Relaxed surfaces of TcCaSc8In22S48 (R3)

Miller indices refer to the conventional cell with roughly a = 13.1 Å, c = 35.4 Å. A slab's termination, or an adsorbate's site, needn't be the most stable one. Unless it was free, the lattice is the bulk crystal's, which may come from another functional.

A (0001) slab (1 Ca, 22 In, 48 S, 8 Sc and 1 Tc atoms, net moment 3 μB), relaxed in r2SCAN with the first 32 atoms held:
80
Lattice="13.134 0 0 -6.567 11.3743 0 0 0 26.1049" pbc="T T F"
S -0.87 1.912 11.549
S 5.565 2.088 11.537
S 1.995 3.834 11.501
S 8.543 3.775 11.537
S -0.996 5.477 11.516
S 5.593 5.511 11.537
S -4.245 7.73 11.501
S 2.321 7.773 11.516
S -1.325 9.498 11.516
S 5.346 9.665 11.549
S -4.476 11.172 11.549
S 2.249 11.186 11.501
In 6.543 0.019 12.698
In 3.312 5.699 12.698
In 9.846 5.657 12.698
Tc 0 0 12.813
In 0.026 3.804 13.375
In 6.567 3.791 13.439
In -3.286 9.45 13.375
In 3.26 9.495 13.375
S 11.157 0.099 14.296
S 1.074 1.663 14.296
S 7.47 9.613 14.296
S 4.54 0.021 14.463
S 7.614 1.709 14.486
S 4.239 3.926 14.486
S 10.846 3.922 14.463
S 1.292 5.732 14.468
S 7.847 5.74 14.486
S -2.249 7.389 14.468
S 4.315 7.432 14.463
S 0.957 9.627 14.468
S 10.813 0.092 8.537
S 1.24 1.964 8.537
S 7.811 2.011 8.496
S 4.403 3.604 8.496
S 0.917 5.768 8.492
S 7.487 5.759 8.496
S -2.031 7.696 8.492
S 1.114 9.285 8.492
S 7.648 9.319 8.537
S 4.182 0.081 8.553
S 10.972 3.581 8.553
S 4.546 7.712 8.553
In 6.563 0.002 8.933
In 3.287 5.689 8.933
In 9.851 5.683 8.933
In 0 0 9.302
Sc 0.036 3.78 9.783
Sc 6.567 3.791 9.794
Sc -3.311 9.453 9.783
Sc 3.275 9.515 9.783
In 3.265 1.923 10.168
In 9.836 1.866 10.168
In 0 7.583 10.159
In 6.6 7.585 10.168
Sc 3.268 1.832 15.817
Sc 9.913 1.914 15.817
Sc 0 7.583 15.784
Sc 6.52 7.628 15.817
Ca 0 0 16.308
In 6.592 0.015 16.308
In 3.285 5.658 16.308
In 9.825 5.701 16.308
In 6.567 3.791 17.093
In -0.056 3.845 17.219
In 3.265 9.403 17.219
In -3.209 9.501 17.219
S 8.84 0.205 17.482
S 5.265 1.821 17.499
S 2.324 3.616 17.482
S 8.925 3.649 17.499
S 5.511 5.904 17.499
S -1.098 5.984 17.529
S 1.933 7.432 17.529
S 8.537 7.553 17.482
S -0.836 9.333 17.529
S 2.367 0.253 17.574
S 11.731 1.924 17.574
S 5.602 9.198 17.574

A (0001) slab (1 Ca, 22 In, 48 S, 8 Sc and 1 Tc atoms, net moment 3 μB), relaxed in r2SCAN with the first 32 atoms held:
80
Lattice="13.134 0 0 -6.567 11.3743 0 0 0 26.2038" pbc="T T F"
S 7.47 2.03 11.412
S 4.59 3.89 11.412
S 7.641 5.454 11.412
S 0.957 2.044 11.584
S -2.027 3.812 11.579
S 1.047 5.5 11.602
S -2.328 7.717 11.602
S 4.279 7.713 11.579
S -5.275 9.524 11.584
S 1.28 9.531 11.602
S -2.252 11.223 11.579
S 4.318 11.181 11.584
Sc 0 0 12.797
Sc 6.532 0.024 12.808
Sc 9.847 5.645 12.808
Sc 3.321 5.706 12.808
In 0.027 3.799 13.443
Ca 6.567 3.791 13.421
In -3.29 9.452 13.443
In 3.264 9.498 13.443
S 8.534 0.056 14.493
S -0.979 1.706 14.522
S 2.349 3.956 14.493
S -1.288 5.701 14.52
S 2.274 7.409 14.52
S 8.818 7.362 14.493
S -0.986 9.639 14.52
S 5.579 9.673 14.522
S -4.6 11.37 14.522
S 5.521 1.601 14.576
S 8.987 3.981 14.576
S 5.193 5.792 14.576
S 2.34 0.112 8.526
S 8.904 0.099 8.521
S 11.867 1.97 8.526
S 2.201 3.614 8.521
S 8.596 7.661 8.521
S 5.494 9.292 8.526
S 5.415 2.128 8.645
S 8.584 3.625 8.645
S 5.702 5.621 8.645
S -1.041 5.819 8.589
S 2.048 7.563 8.589
S -1.007 9.366 8.589
In 0 0 9.22
In 6.605 0.07 9.365
In 3.325 5.62 9.365
In 9.771 5.685 9.365
In -0.009 3.817 9.738
In -3.257 9.473 9.738
In 3.266 9.459 9.738
Tc 6.567 3.791 9.899
In 3.232 1.897 10.181
In 9.875 1.851 10.181
In 0 7.583 10.229
In 6.594 7.627 10.181
In 0 7.583 16.008
In 3.299 1.867 16.06
In 9.868 1.923 16.06
In 6.534 7.584 16.06
In 0 0 16.518
In 6.535 0.029 16.507
Sc -0.01 3.801 16.509
In 9.841 5.645 16.507
In 3.325 5.701 16.507
Sc -3.271 9.483 16.509
Sc 3.28 9.465 16.509
Sc 6.567 3.791 16.594
S 10.852 0.069 17.543
S 1.201 1.942 17.543
S 1.031 5.762 17.519
S -2.092 7.6 17.519
S 1.061 9.386 17.519
S 7.648 9.363 17.543
S 4.274 0.04 17.61
S 7.779 1.933 17.584
S 4.351 3.672 17.584
S 10.962 3.682 17.61
S 7.571 5.77 17.584
S 4.465 7.653 17.61
